Relaxed structures: Sc3GeN

Films of Sc3GeN with (100) faces were cut to different thicknesses. Each has the bulk's composition, and bare surfaces. Indices refer to the conventional cell of the ordered crystal (P4/mbm). The in-plane lattice was held at the bulk's, and all atoms relaxed.

Sc3GeN (P4/mbm), relaxed in PBEsol:
{"group": "P4/mbm", "cell": {"a": 6.078, "c": 4.35}, "sites": [["Ge", "2d", 0, 0.5, 0], ["N", "2b", 0, 0, 0.5], ["Sc", "2a", 0, 0, 0], ["Sc", "4h", 0.2189, 0.7189, 0.5]]}

The (100) surface of Sc3GeN (P4/mbm), 6.1 Å film, relaxed in r2SCAN:
10
Lattice="6.1127 0 0 0 4.4095 0 0 0 18.6994" pbc="T T F"
Sc 4.3 2.205 6.647
Sc 0.076 0 7.737
N 5.98 2.205 7.805
Ge 3.183 0 7.99
Sc 1.743 2.205 9.035
Sc 4.8 2.205 9.664
Ge 0.127 0 10.709
N 2.923 2.205 10.894
Sc 3.132 0 10.962
Sc 1.243 2.205 12.053

The (100) surface of Sc3GeN (P4/mbm), 6.1 Å film, relaxed in PBEsol:
10
Lattice="6.0776 0 0 0 4.3498 0 0 0 18.6994" pbc="T T F"
Sc 4.258 2.175 6.672
Sc 0.078 0 7.737
N 5.944 2.175 7.788
Ge 3.193 0 8.033
Sc 1.721 2.175 9.048
Sc 4.76 2.175 9.652
Ge 0.154 0 10.667
N 2.905 2.175 10.912
Sc 3.117 0 10.963
Sc 1.219 2.175 12.028

The (100) surface of Sc3GeN (P4/mbm), 9.1 Å film, relaxed in r2SCAN:
15
Lattice="6.1127 0 0 0 4.4095 0 0 0 21.7383" pbc="T T F"
Sc 4.461 2.205 6.637
N 0.005 2.205 7.827
Sc 0.188 0 7.854
Ge 3.275 0 7.905
Sc 1.891 2.205 8.982
Sc 4.87 2.205 9.634
Ge 0 0 10.869
Sc 3.056 0 10.869
N 3.056 2.205 10.869
Sc 1.243 2.205 12.104
Sc 4.221 2.205 12.757
Ge 2.838 0 13.833
Sc 5.925 0 13.884
N 6.108 2.205 13.911
Sc 1.652 2.205 15.101

The (100) surface of Sc3GeN (P4/mbm), 9.1 Å film, relaxed in PBEsol:
15
Lattice="6.0776 0 0 0 4.3498 0 0 0 21.7383" pbc="T T F"
Sc 4.414 2.175 6.668
N 6.075 2.175 7.823
Sc 0.175 0 7.888
Ge 3.269 0 7.943
Sc 1.857 2.175 9.014
Sc 4.827 2.175 9.632
Ge 0 0 10.869
Sc 3.039 0 10.869
N 3.039 2.175 10.869
Sc 1.25 2.175 12.106
Sc 4.221 2.175 12.725
Ge 2.809 0 13.795
Sc 5.903 0 13.85
N 0.003 2.175 13.915
Sc 1.663 2.175 15.07

The (100) surface of Sc3GeN (P4/mbm), 12.2 Å film, relaxed in r2SCAN:
20
Lattice="6.1127 0 0 0 4.4095 0 0 0 24.7771" pbc="T T F"
Sc 4.384 2.205 6.63
Sc 0.125 0 7.828
N 6.053 2.205 7.811
Ge 3.213 0 7.919
Sc 1.816 2.205 8.99
Sc 4.793 2.205 9.609
Ge 6.091 0 10.828
Sc 2.969 0 10.909
N 3.002 2.205 10.865
Sc 1.175 2.205 12.103
Sc 4.231 2.205 12.674
Ge 3.034 0 13.949
Sc 6.026 0 13.869
N 6.059 2.205 13.912
Sc 1.736 2.205 15.168
Sc 4.872 2.205 15.787
Ge 0.156 0 16.859
Sc 3.182 0 16.949
N 2.996 2.205 16.966
Sc 1.327 2.205 18.147

The (100) surface of Sc3GeN (P4/mbm), 12.2 Å film, relaxed in PBEsol:
20
Lattice="6.0776 0 0 0 4.3498 0 0 0 24.7771" pbc="T T F"
Sc 4.33 2.175 6.666
Sc 0.118 0 7.844
N 6.008 2.175 7.81
Ge 3.203 0 7.972
Sc 1.769 2.175 9.046
Sc 4.747 2.175 9.605
Ge 6.077 0 10.825
Sc 2.966 0 10.925
N 2.997 2.175 10.875
Sc 1.212 2.175 12.133
Sc 4.251 2.175 12.644
Sc 6.005 0 13.852
N 6.036 2.175 13.902
Ge 3.038 0 13.952
Sc 1.708 2.175 15.172
Sc 4.808 2.175 15.731
Ge 0.164 0 16.805
Sc 3.156 0 16.933
N 2.97 2.175 16.967
Sc 1.292 2.175 18.111
